Relaxed structures from a DFT study of Si on Ta's site at the 1/2⟨111⟩ edge dislocation in Ta (Im-3m)

They can include metastable forms and reference structures, such as a clean host or a free molecule. Learned potentials proposed many of the starting structures, and made any amorphous part.

The defect in the dipole's cell (SiTa413), relaxed in PBEsol with the first 233 atoms held:
414
Lattice="32.7401 0 0 0.522 27.8847 -2.6796 0 0 8.0389" pbc="T T T"
Ta 11.855 17.828 -1.352
Ta 6.124 22.392 -1.351
Ta 9.01 22.459 -1.354
Ta 11.891 22.471 -1.352
Ta 3.021 26.77 -1.357
Ta 6.016 26.922 -1.368
Ta 8.977 27.024 -1.365
Ta 6.289 17.736 -1.341
Ta 9.064 17.816 -1.35
Ta 11.919 27.045 -1.347
Ta 14.866 26.98 -1.337
Ta 6.184 5.792 -0.051
Ta 9.29 5.956 -0.074
Ta 5.526 10.532 -0.064
Ta 8.22 10.731 -0.057
Ta 0.45 1.016 0.001
Ta 18.372 1.148 -0.014
Ta 3.452 1.175 -0.011
Ta 6.456 1.334 -0.024
Ta 15.372 1.312 -0.002
Ta 9.433 1.44 -0.022
Ta 12.394 1.43 0
Ta 24.4 5.441 -0.013
Ta 27.278 5.415 -0.011
Ta 30.16 5.448 -0.01
Ta 0.31 5.53 -0.017
Ta 21.514 5.519 -0.007
Ta 3.221 5.647 -0.031
Ta 18.609 5.633 0.006
Ta 15.654 5.775 0.022
Ta 32.836 10.195 -0.029
Ta 2.827 10.346 -0.049
Ta 16.301 10.52 0.037
Ta 13.612 10.721 0.035
Ta 10.917 10.816 -0.008
Ta 5.425 15.317 -0.012
Ta 8.166 15.443 -0.017
Ta 13.68 15.44 -0.005
Ta 10.923 15.487 -0.01
Ta 5.278 20.05 0.007
Ta 8.097 20.133 -0.005
Ta 13.757 20.134 -0.019
Ta 10.927 20.164 -0.012
Ta 5.075 24.625 -0.025
Ta 8.014 24.724 -0.022
Ta 13.852 24.733 -0.004
Ta 10.933 24.766 -0.014
Ta 12.561 5.95 0.053
Ta 7.46 8.271 1.176
Ta 10.058 8.4 1.231
Ta 26.304 3.124 1.326
Ta 29.222 3.143 1.336
Ta 23.382 3.18 1.318
Ta 32.152 3.226 1.341
Ta 20.44 3.291 1.316
Ta 2.375 3.358 1.334
Ta 17.459 3.445 1.331
Ta 5.379 3.523 1.317
Ta 14.437 3.62 1.349
Ta 8.407 3.675 1.308
Ta 11.422 3.705 1.332
Ta 26.337 7.727 1.329
Ta 29.168 7.74 1.324
Ta 23.509 7.775 1.338
Ta 31.992 7.807 1.313
Ta 2.052 7.918 1.29
Ta 4.8 8.064 1.252
Ta 4.556 12.866 1.307
Ta 7.261 13.045 1.297
Ta 10 13.134 1.318
Ta 7.211 17.77 1.335
Ta 9.994 17.827 1.328
Ta 12.784 17.816 1.326
Ta 4.193 22.325 1.336
Ta 7.087 22.419 1.327
Ta 9.971 22.469 1.326
Ta 12.85 22.462 1.329
Ta 4.022 26.824 1.318
Ta 15.854 26.941 1.343
Ta 7.006 26.964 1.311
Ta 9.959 27.041 1.319
Ta 12.899 27.032 1.338
Ta 20.7 7.869 1.353
Ta 17.931 8 1.388
Ta 15.235 8.176 1.435
Ta 15.479 12.982 1.357
Ta 12.756 13.113 1.352
Ta 4.455 17.65 1.35
Ta 12.629 8.385 1.503
Ta 4.202 5.692 2.644
Ta 7.202 5.856 2.614
Ta 10.363 5.958 2.646
Ta 1.011 10.242 2.645
Ta 3.728 10.404 2.624
Ta 6.424 10.602 2.617
Ta 9.121 10.777 2.63
Ta 1.449 1.067 2.677
Ta 4.454 1.229 2.664
Ta 16.371 1.258 2.674
Ta 7.45 1.376 2.654
Ta 13.385 1.398 2.68
Ta 10.42 1.453 2.664
Ta 25.359 5.426 2.667
Ta 28.238 5.42 2.67
Ta 22.477 5.488 2.669
Ta 31.122 5.47 2.668
Ta 1.277 5.566 2.659
Ta 19.581 5.592 2.681
Ta 16.645 5.724 2.694
Ta 13.601 5.907 2.734
Ta 17.199 10.456 2.713
Ta 14.51 10.66 2.716
Ta 11.815 10.803 2.696
Ta 3.613 15.205 2.676
Ta 6.336 15.366 2.664
Ta 14.595 15.405 2.675
Ta 9.084 15.467 2.664
Ta 11.843 15.481 2.672
Ta 6.216 20.083 2.682
Ta 9.04 20.15 2.671
Ta 11.871 20.161 2.666
Ta 3.096 24.533 2.661
Ta 6.058 24.664 2.655
Ta 8.988 24.746 2.66
Ta 14.828 24.707 2.678
Ta 11.906 24.763 2.67
Ta 8.321 8.349 3.827
Ta 5.696 8.124 3.917
Ta 27.276 3.122 4.009
Ta 21.424 3.248 3.995
Ta 24.357 3.154 4
Ta 30.196 3.165 4.017
Ta 0.395 3.265 4.02
Ta 3.371 3.411 4.008
Ta 18.457 3.39 4.005
Ta 6.389 3.582 3.99
Ta 15.448 3.561 4.022
Ta 9.412 3.696 3.997
Ta 12.428 3.689 4.02
Ta 27.281 7.724 4.008
Ta 0.189 7.84 3.988
Ta 21.633 7.833 4.026
Ta 24.45 7.754 4.015
Ta 30.111 7.757 4.001
Ta 2.975 7.963 3.957
Ta 10.906 8.393 4.021
Ta 2.755 12.745 3.994
Ta 5.456 12.93 3.983
Ta 8.17 13.087 3.979
Ta 10.92 13.139 4.009
Ta 13.668 13.081 4.038
Ta 5.37 17.695 4.024
Ta 8.136 17.797 4.011
Ta 10.925 17.831 4.008
Ta 13.711 17.797 4.004
Ta 5.159 22.36 4.012
Ta 8.049 22.442 4.005
Ta 13.809 22.446 4.009
Ta 10.931 22.473 4.006
Ta 2.019 26.716 4.007
Ta 5.021 26.875 3.994
Ta 16.845 26.896 4.022
Ta 7.993 26.998 3.992
Ta 10.939 27.048 4.005
Ta 13.882 27.01 4.021
Ta 18.849 7.953 4.055
Ta 16.126 8.109 4.093
Ta 13.497 8.335 4.184
Ta 17.372 1.202 5.349
Ta 5.456 1.284 5.339
Ta 8.444 1.413 5.335
Ta 26.318 5.417 5.347
Ta 29.198 5.43 5.35
Ta 23.439 5.462 5.347
Ta 32.085 5.498 5.346
Ta 2.246 5.605 5.333
Ta 5.189 5.74 5.317
Ta 8.249 5.922 5.276
Ta 1.921 10.292 5.318
Ta 4.627 10.466 5.299
Ta 7.32 10.672 5.3
Ta 10.018 10.806 5.327
Ta 7.25 15.409 5.342
Ta 10.004 15.482 5.346
Ta 12.814 20.15 5.343
Ta 9.983 20.16 5.349
Ta 4.088 24.581 5.337
Ta 7.038 24.697 5.336
Ta 9.961 24.76 5.342
Ta 32.195 0.968 5.363
Ta 2.45 1.121 5.352
Ta 11.407 1.449 5.353
Ta 14.378 1.357 5.36
Ta 20.549 5.554 5.356
Ta 17.63 5.677 5.368
Ta 14.644 5.837 5.394
Ta 11.507 5.959 5.377
Ta 18.097 10.394 5.388
Ta 15.404 10.589 5.397
Ta 12.712 10.77 5.39
Ta 4.518 15.263 5.351
Ta 12.762 15.465 5.354
Ta 4.345 20.013 5.374
Ta 7.156 20.11 5.358
Ta 12.879 24.753 5.352
Ta 9.189 8.391 6.52
Ta 3.892 8.011 6.624
Ta 6.586 8.191 6.572
Ta 25.331 3.135 6.682
Ta 28.249 3.129 6.692
Ta 22.405 3.211 6.675
Ta 31.172 3.193 6.699
Ta 1.382 3.31 6.697
Ta 19.451 3.338 6.679
Ta 4.373 3.466 6.682
Ta 16.456 3.501 6.696
Ta 7.401 3.637 6.664
Ta 10.419 3.708 6.684
Ta 13.432 3.663 6.708
Ta 25.393 7.737 6.691
Ta 28.225 7.728 6.686
Ta 22.569 7.802 6.701
Ta 31.052 7.78 6.677
Ta 1.123 7.877 6.66
Ta 19.771 7.909 6.722
Ta 3.656 12.804 6.67
Ta 6.357 12.991 6.659
Ta 14.575 13.037 6.719
Ta 9.083 13.117 6.666
Ta 11.839 13.132 6.7
Ta 17.023 8.051 6.76
Ta 14.357 8.252 6.83
Ta 11.758 8.401 6.805
Ta 25.485 17.112 -1.383
Ta 22.809 17.3 -1.389
Ta 20.109 17.488 -1.384
Ta 17.391 17.649 -1.37
Ta 14.636 17.769 -1.358
Ta 26.739 21.904 -1.384
Ta 23.6 22.02 -1.377
Ta 20.588 22.204 -1.362
Ta 17.661 22.335 -1.353
Ta 14.771 22.426 -1.351
Ta 26.798 26.419 -1.355
Ta 23.841 26.506 -1.368
Ta 20.851 26.677 -1.358
Ta 28.158 17.118 -1.311
Ta 30.861 17.245 -1.303
Ta 0.823 17.432 -1.308
Ta 3.539 17.599 -1.324
Ta 30.011 21.984 -1.304
Ta 33.038 22.151 -1.333
Ta 3.228 22.283 -1.341
Ta 29.768 26.482 -1.341
Ta 32.76 26.613 -1.348
Ta 17.848 26.844 -1.341
Ta 24.655 19.508 -0.163
Ta 22.063 19.773 -0.087
Ta 27.265 0.835 -0.007
Ta 24.328 0.868 -0.025
Ta 30.213 0.892 0.001
Ta 21.372 0.983 -0.03
Ta 24.497 10.092 -0.004
Ta 27.284 10.059 -0.01
Ta 30.071 10.098 -0.014
Ta 21.732 10.192 0.006
Ta 19 10.337 0.023
Ta 27.293 14.743 -0.012
Ta 24.543 14.819 -0.023
Ta 30.027 14.821 0.022
Ta 21.823 14.961 -0.032
Ta 32.739 14.974 0.011
Ta 19.128 15.145 -0.018
Ta 2.705 15.151 0
Ta 16.417 15.311 -0.01
Ta 2.484 19.924 0.029
Ta 19.349 19.931 -0.048
Ta 16.571 20.054 -0.029
Ta 25.793 24.155 -0.014
Ta 28.819 24.198 -0.012
Ta 22.783 24.302 -0.024
Ta 31.846 24.323 -0.006
Ta 2.107 24.484 -0.017
Ta 19.769 24.49 -0.003
Ta 16.791 24.64 0.004
Ta 27.213 19.525 0.089
Ta 32.488 19.776 0.057
Ta 29.821 19.574 0.15
Ta 26.364 12.41 1.331
Ta 29.123 12.433 1.338
Ta 23.613 12.487 1.327
Ta 31.869 12.534 1.332
Ta 20.885 12.627 1.336
Ta 1.85 12.691 1.319
Ta 18.18 12.797 1.347
Ta 26.376 17.106 1.322
Ta 23.692 17.241 1.309
Ta 21.009 17.43 1.297
Ta 18.298 17.596 1.304
Ta 15.555 17.734 1.318
Ta 24.687 21.872 1.279
Ta 28.038 21.954 1.326
Ta 21.572 22.149 1.312
Ta 1.28 22.198 1.344
Ta 18.628 22.296 1.322
Ta 15.731 22.401 1.327
Ta 27.784 26.423 1.338
Ta 24.834 26.458 1.316
Ta 30.763 26.522 1.339
Ta 21.856 26.609 1.318
Ta 1.023 26.666 1.329
Ta 18.849 26.787 1.336
Ta 29.057 17.157 1.379
Ta 31.76 17.312 1.374
Ta 1.725 17.493 1.368
Ta 31.068 22.052 1.358
Si 25.481 19.378 2.515
Ta 22.734 14.918 2.648
Ta 22.972 19.719 2.552
Ta 20.254 19.884 2.623
Ta 17.505 20.017 2.647
Ta 23.81 24.208 2.632
Ta 25.31 0.845 2.659
Ta 28.245 0.844 2.678
Ta 22.362 0.935 2.65
Ta 31.202 0.928 2.683
Ta 19.376 1.091 2.661
Ta 25.424 10.074 2.672
Ta 28.214 10.065 2.67
Ta 30.996 10.127 2.661
Ta 22.651 10.153 2.682
Ta 19.907 10.286 2.696
Ta 25.457 14.777 2.657
Ta 28.202 14.771 2.681
Ta 30.933 14.865 2.699
Ta 0.9 15.036 2.685
Ta 20.032 15.088 2.657
Ta 17.324 15.259 2.668
Ta 0.634 19.83 2.726
Ta 3.405 19.969 2.701
Ta 14.699 20.112 2.659
Ta 26.808 24.134 2.681
Ta 29.82 24.22 2.681
Ta 20.77 24.426 2.67
Ta 32.847 24.377 2.672
Ta 17.776 24.594 2.683
Ta 28.009 19.534 2.798
Ta 30.683 19.655 2.782
Ta 25.717 21.838 3.915
Ta 27.286 12.407 4.012
Ta 24.53 12.45 4.004
Ta 30.042 12.457 4.016
Ta 21.793 12.577 4.01
Ta 32.78 12.582 4.007
Ta 19.081 12.738 4.022
Ta 16.381 12.921 4.033
Ta 27.294 17.077 4.014
Ta 24.59 17.181 3.973
Ta 29.972 17.192 4.049
Ta 21.9 17.377 3.97
Ta 2.632 17.546 4.04
Ta 19.204 17.544 3.98
Ta 16.474 17.694 3.993
Ta 22.566 22.09 3.977
Ta 32.045 22.104 4.037
Ta 2.257 22.239 4.023
Ta 19.598 22.25 3.999
Ta 16.695 22.371 4.007
Ta 25.814 26.431 3.997
Ta 28.768 26.444 4.021
Ta 22.857 26.549 3.992
Ta 31.752 26.558 4.016
Ta 19.85 26.731 4.009
Ta 32.664 17.368 4.051
Ta 28.956 21.932 4.058
Ta 26.429 19.459 5.232
Ta 23.848 19.642 5.163
Ta 26.286 0.832 5.345
Ta 23.346 0.894 5.332
Ta 20.377 1.032 5.334
Ta 26.354 10.061 5.35
Ta 29.144 10.076 5.347
Ta 31.917 10.159 5.336
Ta 23.63 14.839 5.336
Ta 26.367 14.764 5.349
Ta 20.929 15.027 5.333
Ta 18.229 15.201 5.344
Ta 21.18 19.833 5.281
Ta 18.432 19.978 5.323
Ta 15.636 20.085 5.335
Ta 24.8 24.184 5.326
Ta 27.791 24.162 5.349
Ta 1.11 24.428 5.347
Ta 21.782 24.367 5.345
Ta 29.228 0.865 5.36
Ta 23.572 10.12 5.358
Ta 20.817 10.235 5.369
Ta 29.121 14.788 5.378
Ta 31.839 14.915 5.375
Ta 1.803 15.091 5.363
Ta 15.508 15.361 5.352
Ta 31.6 19.711 5.436
Ta 1.566 19.877 5.396
Ta 30.824 24.261 5.36
Ta 18.772 24.544 5.358
Ta 15.808 24.677 5.361
Ta 28.991 19.513 5.501
Ta 25.446 12.428 6.687
Ta 28.206 12.409 6.694
Ta 22.701 12.523 6.688
Ta 30.956 12.493 6.694
Ta 0.945 12.634 6.684
Ta 19.982 12.682 6.698
Ta 17.28 12.857 6.709

The defect in the dipole's cell (SiTa413), relaxed in PBEsol with the first 234 atoms held:
414
Lattice="32.7401 0 0 0.522 27.8847 -2.6796 0 0 8.0389" pbc="T T T"
Ta 17.391 17.65 -1.373
Ta 11.855 17.828 -1.352
Ta 14.636 17.769 -1.359
Ta 14.77 22.425 -1.352
Ta 9.01 22.459 -1.354
Ta 11.891 22.471 -1.352
Ta 6.016 26.922 -1.368
Ta 8.977 27.024 -1.365
Ta 6.289 17.736 -1.341
Ta 9.064 17.816 -1.35
Ta 17.841 26.846 -1.341
Ta 11.919 27.045 -1.347
Ta 14.866 26.98 -1.337
Ta 6.184 5.792 -0.051
Ta 9.29 5.956 -0.074
Ta 5.526 10.532 -0.064
Ta 8.22 10.731 -0.057
Ta 18.372 1.148 -0.014
Ta 6.456 1.334 -0.024
Ta 15.372 1.312 -0.002
Ta 9.433 1.44 -0.022
Ta 12.394 1.43 0
Ta 24.4 5.441 -0.013
Ta 27.278 5.415 -0.011
Ta 30.16 5.448 -0.01
Ta 0.31 5.53 -0.017
Ta 21.514 5.519 -0.007
Ta 3.221 5.647 -0.031
Ta 18.609 5.633 0.006
Ta 15.654 5.775 0.022
Ta 24.496 10.09 -0.008
Ta 27.282 10.057 -0.012
Ta 30.071 10.093 -0.016
Ta 21.73 10.191 0.004
Ta 32.836 10.195 -0.029
Ta 2.827 10.346 -0.049
Ta 18.999 10.337 0.022
Ta 16.301 10.52 0.037
Ta 13.612 10.721 0.035
Ta 10.917 10.816 -0.008
Ta 5.425 15.317 -0.012
Ta 16.416 15.313 -0.011
Ta 8.166 15.443 -0.017
Ta 13.68 15.44 -0.005
Ta 10.923 15.487 -0.01
Ta 8.097 20.133 -0.005
Ta 13.757 20.134 -0.019
Ta 16.574 20.053 -0.031
Ta 10.927 20.164 -0.012
Ta 16.786 24.638 0.001
Ta 8.014 24.724 -0.022
Ta 13.852 24.733 -0.004
Ta 10.933 24.766 -0.014
Ta 12.561 5.95 0.053
Ta 7.46 8.271 1.176
Ta 10.058 8.4 1.231
Ta 20.44 3.291 1.316
Ta 2.375 3.358 1.334
Ta 17.459 3.445 1.331
Ta 5.379 3.523 1.317
Ta 14.437 3.62 1.349
Ta 8.407 3.675 1.308
Ta 11.422 3.705 1.332
Ta 26.337 7.727 1.329
Ta 29.168 7.74 1.324
Ta 23.509 7.775 1.338
Ta 31.992 7.807 1.313
Ta 2.052 7.918 1.29
Ta 4.8 8.064 1.252
Ta 20.884 12.626 1.33
Ta 18.179 12.797 1.345
Ta 4.556 12.866 1.307
Ta 7.261 13.045 1.297
Ta 10 13.134 1.318
Ta 15.557 17.735 1.316
Ta 7.211 17.77 1.335
Ta 9.994 17.827 1.328
Ta 12.784 17.816 1.326
Ta 7.087 22.419 1.327
Ta 15.732 22.398 1.326
Ta 9.971 22.469 1.326
Ta 12.85 22.462 1.329
Ta 15.854 26.941 1.343
Ta 7.006 26.964 1.311
Ta 9.959 27.041 1.319
Ta 12.899 27.032 1.338
Ta 20.7 7.869 1.353
Ta 17.931 8 1.388
Ta 15.235 8.176 1.435
Ta 15.479 12.982 1.357
Ta 12.756 13.113 1.352
Ta 12.629 8.385 1.503
Ta 4.202 5.692 2.644
Ta 7.202 5.856 2.614
Ta 10.363 5.958 2.646
Ta 1.011 10.242 2.645
Ta 3.728 10.404 2.624
Ta 6.424 10.602 2.617
Ta 9.121 10.777 2.63
Ta 4.454 1.229 2.664
Ta 16.371 1.258 2.674
Ta 7.45 1.376 2.654
Ta 13.385 1.398 2.68
Ta 10.42 1.453 2.664
Ta 25.359 5.426 2.667
Ta 28.238 5.42 2.67
Ta 22.477 5.488 2.669
Ta 31.122 5.47 2.668
Ta 1.277 5.566 2.659
Ta 19.581 5.592 2.681
Ta 16.645 5.724 2.694
Ta 13.601 5.907 2.734
Ta 25.423 10.071 2.669
Ta 28.213 10.061 2.667
Ta 30.996 10.12 2.661
Ta 22.649 10.151 2.679
Ta 19.905 10.285 2.695
Ta 17.199 10.456 2.713
Ta 14.51 10.66 2.716
Ta 11.815 10.803 2.696
Ta 17.322 15.259 2.665
Ta 6.336 15.366 2.664
Ta 14.595 15.405 2.675
Ta 9.084 15.467 2.664
Ta 11.843 15.481 2.672
Ta 9.04 20.15 2.671
Ta 14.699 20.112 2.657
Ta 11.871 20.161 2.666
Ta 8.988 24.746 2.66
Ta 14.828 24.707 2.678
Ta 11.906 24.763 2.67
Ta 8.321 8.349 3.827
Ta 5.696 8.124 3.917
Ta 3.371 3.411 4.008
Ta 18.457 3.39 4.005
Ta 6.389 3.582 3.99
Ta 15.448 3.561 4.022
Ta 9.412 3.696 3.997
Ta 12.428 3.689 4.02
Ta 27.281 7.724 4.008
Ta 0.189 7.84 3.988
Ta 21.633 7.833 4.026
Ta 24.45 7.754 4.015
Ta 30.111 7.757 4.001
Ta 2.975 7.963 3.957
Ta 10.906 8.393 4.021
Ta 2.755 12.745 3.994
Ta 19.079 12.739 4.021
Ta 5.456 12.93 3.983
Ta 16.379 12.921 4.033
Ta 8.17 13.087 3.979
Ta 10.92 13.139 4.009
Ta 13.668 13.081 4.038
Ta 16.476 17.695 3.991
Ta 8.136 17.797 4.011
Ta 10.925 17.831 4.008
Ta 13.711 17.797 4.004
Ta 8.049 22.442 4.005
Ta 13.809 22.446 4.009
Ta 16.695 22.367 4.003
Ta 10.931 22.473 4.006
Ta 16.845 26.896 4.022
Ta 7.993 26.998 3.992
Ta 10.939 27.048 4.005
Ta 13.882 27.01 4.021
Ta 18.849 7.953 4.055
Ta 16.126 8.109 4.093
Ta 13.497 8.335 4.184
Ta 17.372 1.202 5.349
Ta 5.456 1.284 5.339
Ta 8.444 1.413 5.335
Ta 26.318 5.417 5.347
Ta 29.198 5.43 5.35
Ta 23.439 5.462 5.347
Ta 32.085 5.498 5.346
Ta 2.246 5.605 5.333
Ta 5.189 5.74 5.317
Ta 8.249 5.922 5.276
Ta 26.352 10.06 5.348
Ta 29.143 10.073 5.346
Ta 31.918 10.155 5.336
Ta 1.921 10.292 5.318
Ta 4.627 10.466 5.299
Ta 7.32 10.672 5.3
Ta 10.018 10.806 5.327
Ta 18.225 15.203 5.339
Ta 7.25 15.409 5.342
Ta 10.004 15.482 5.346
Ta 12.814 20.15 5.343
Ta 15.638 20.085 5.333
Ta 9.983 20.16 5.349
Ta 7.038 24.697 5.336
Ta 9.961 24.76 5.342
Ta 11.407 1.449 5.353
Ta 14.378 1.357 5.36
Ta 20.549 5.554 5.356
Ta 17.63 5.677 5.368
Ta 14.644 5.837 5.394
Ta 11.507 5.959 5.377
Ta 23.571 10.117 5.355
Ta 20.815 10.236 5.369
Ta 18.097 10.394 5.388
Ta 15.404 10.589 5.397
Ta 12.712 10.77 5.39
Ta 15.508 15.362 5.352
Ta 12.762 15.465 5.354
Ta 7.156 20.11 5.358
Ta 15.805 24.675 5.359
Ta 12.879 24.753 5.352
Ta 9.189 8.391 6.52
Ta 3.892 8.011 6.624
Ta 6.586 8.191 6.572
Ta 19.451 3.338 6.679
Ta 4.373 3.466 6.682
Ta 16.456 3.501 6.696
Ta 7.401 3.637 6.664
Ta 10.419 3.708 6.684
Ta 13.432 3.663 6.708
Ta 25.393 7.737 6.691
Ta 28.225 7.728 6.686
Ta 22.569 7.802 6.701
Ta 31.052 7.78 6.677
Ta 1.123 7.877 6.66
Ta 19.771 7.909 6.722
Ta 19.98 12.682 6.695
Ta 3.656 12.804 6.67
Ta 17.279 12.858 6.708
Ta 6.357 12.991 6.659
Ta 14.575 13.037 6.719
Ta 9.083 13.117 6.666
Ta 11.839 13.132 6.7
Ta 17.023 8.051 6.76
Ta 14.357 8.252 6.83
Ta 11.758 8.401 6.805
Ta 25.49 17.135 -1.375
Ta 22.798 17.28 -1.381
Ta 20.104 17.482 -1.386
Ta 23.586 22.027 -1.388
Ta 20.575 22.208 -1.365
Ta 17.657 22.333 -1.359
Ta 6.129 22.391 -1.35
Ta 26.812 26.429 -1.378
Ta 23.829 26.523 -1.374
Ta 29.777 26.48 -1.374
Ta 32.763 26.61 -1.359
Ta 20.839 26.684 -1.355
Ta 3.027 26.776 -1.364
Ta 28.173 17.155 -1.313
Ta 30.871 17.228 -1.306
Ta 0.835 17.417 -1.304
Ta 3.545 17.591 -1.325
Ta 26.811 22.006 -1.29
Ta 30.015 21.978 -1.268
Ta 33.061 22.146 -1.33
Ta 3.242 22.283 -1.344
Ta 24.703 19.54 -0.152
Ta 22.072 19.768 -0.082
Ta 19.355 19.929 -0.053
Ta 27.266 0.823 -0.024
Ta 24.336 0.864 -0.035
Ta 30.209 0.89 -0.01
Ta 0.447 1.018 -0.007
Ta 21.373 0.983 -0.029
Ta 3.452 1.179 -0.014
Ta 24.548 14.808 -0.029
Ta 27.288 14.786 -0.003
Ta 30.024 14.825 0.019
Ta 21.832 14.957 -0.03
Ta 32.738 14.959 0.015
Ta 2.706 15.143 0
Ta 19.127 15.142 -0.023
Ta 27.294 19.621 0.043
Ta 2.506 19.917 0.031
Ta 5.285 20.044 0.006
Ta 25.744 24.222 -0.035
Ta 28.805 24.207 -0.043
Ta 22.75 24.312 -0.021
Ta 31.858 24.314 -0.024
Ta 2.12 24.487 -0.023
Ta 19.751 24.497 -0.007
Ta 5.08 24.628 -0.026
Ta 32.534 19.75 0.068
Ta 29.91 19.565 0.174
Si 28.406 21.903 1.209
Ta 26.304 3.119 1.324
Ta 29.218 3.14 1.332
Ta 23.386 3.175 1.315
Ta 32.149 3.227 1.337
Ta 26.369 12.42 1.329
Ta 29.119 12.437 1.334
Ta 23.617 12.48 1.326
Ta 31.862 12.527 1.332
Ta 1.848 12.687 1.32
Ta 26.392 17.143 1.317
Ta 23.694 17.213 1.301
Ta 21 17.42 1.29
Ta 4.455 17.642 1.35
Ta 18.298 17.596 1.302
Ta 24.545 21.959 1.291
Ta 1.328 22.194 1.346
Ta 21.541 22.155 1.309
Ta 4.206 22.323 1.335
Ta 18.623 22.294 1.318
Ta 27.781 26.388 1.322
Ta 24.838 26.461 1.315
Ta 30.749 26.488 1.32
Ta 21.846 26.621 1.318
Ta 1.018 26.662 1.32
Ta 4.025 26.828 1.315
Ta 18.84 26.793 1.336
Ta 29.076 17.18 1.382
Ta 31.769 17.288 1.376
Ta 1.736 17.478 1.372
Ta 31.168 22.015 1.368
Ta 22.357 0.944 2.649
Ta 22.733 14.892 2.647
Ta 25.516 19.48 2.563
Ta 22.938 19.697 2.576
Ta 20.259 19.879 2.618
Ta 17.502 20.014 2.643
Ta 26.833 24.04 2.598
Ta 29.835 24.177 2.636
Ta 25.312 0.843 2.651
Ta 28.248 0.836 2.663
Ta 31.199 0.92 2.676
Ta 1.446 1.069 2.672
Ta 19.372 1.095 2.66
Ta 25.462 14.791 2.656
Ta 28.202 14.796 2.685
Ta 30.93 14.857 2.701
Ta 0.899 15.023 2.69
Ta 20.028 15.083 2.654
Ta 3.609 15.202 2.675
Ta 28.098 19.662 2.745
Ta 0.672 19.823 2.735
Ta 3.419 19.962 2.705
Ta 6.218 20.08 2.682
Ta 23.782 24.239 2.652
Ta 20.748 24.442 2.669
Ta 32.849 24.363 2.663
Ta 3.107 24.539 2.658
Ta 17.769 24.596 2.68
Ta 6.062 24.665 2.654
Ta 30.74 19.607 2.831
Ta 24.36 3.144 3.997
Ta 27.275 3.113 4.004
Ta 21.428 3.245 3.994
Ta 30.19 3.158 4.014
Ta 0.39 3.263 4.018
Ta 24.533 12.449 4.005
Ta 27.286 12.418 4.01
Ta 30.035 12.458 4.015
Ta 21.793 12.569 4.008
Ta 32.775 12.576 4.009
Ta 24.596 17.157 3.982
Ta 27.287 17.15 4.02
Ta 21.898 17.35 3.974
Ta 2.637 17.537 4.044
Ta 19.202 17.54 3.976
Ta 5.37 17.691 4.023
Ta 25.53 21.931 4.024
Ta 28.986 21.965 4.039
Ta 22.527 22.097 3.99
Ta 32.069 22.082 4.047
Ta 2.269 22.242 4.025
Ta 19.593 22.252 3.999
Ta 5.167 22.358 4.013
Ta 25.827 26.418 3.975
Ta 28.773 26.413 3.989
Ta 22.842 26.562 3.988
Ta 31.755 26.552 4.006
Ta 2.023 26.721 3.999
Ta 19.836 26.738 4.01
Ta 5.022 26.878 3.992
Ta 29.972 17.185 4.057
Ta 32.669 17.356 4.061
Ta 23.806 19.602 5.224
Ta 26.292 0.818 5.334
Ta 29.225 0.845 5.346
Ta 23.352 0.89 5.325
Ta 20.375 1.036 5.335
Ta 2.448 1.123 5.349
Ta 23.639 14.843 5.326
Ta 26.374 14.783 5.346
Ta 20.929 15.019 5.331
Ta 26.421 19.566 5.299
Ta 21.16 19.823 5.293
Ta 18.429 19.973 5.316
Ta 24.776 24.217 5.33
Ta 27.793 24.152 5.309
Ta 30.824 24.245 5.336
Ta 1.115 24.429 5.34
Ta 21.746 24.382 5.344
Ta 4.098 24.585 5.334
Ta 32.188 0.962 5.354
Ta 29.111 14.81 5.372
Ta 31.835 14.901 5.381
Ta 1.802 15.085 5.363
Ta 4.517 15.258 5.351
Ta 1.582 19.87 5.402
Ta 4.351 20.005 5.372
Ta 18.757 24.549 5.356
Ta 28.997 19.551 5.502
Ta 31.617 19.698 5.461
Ta 25.331 3.127 6.68
Ta 28.244 3.12 6.686
Ta 22.408 3.208 6.674
Ta 31.167 3.189 6.694
Ta 1.381 3.311 6.695
Ta 25.45 12.429 6.686
Ta 28.202 12.425 6.692
Ta 22.703 12.522 6.686
Ta 30.949 12.486 6.694
Ta 0.943 12.629 6.683
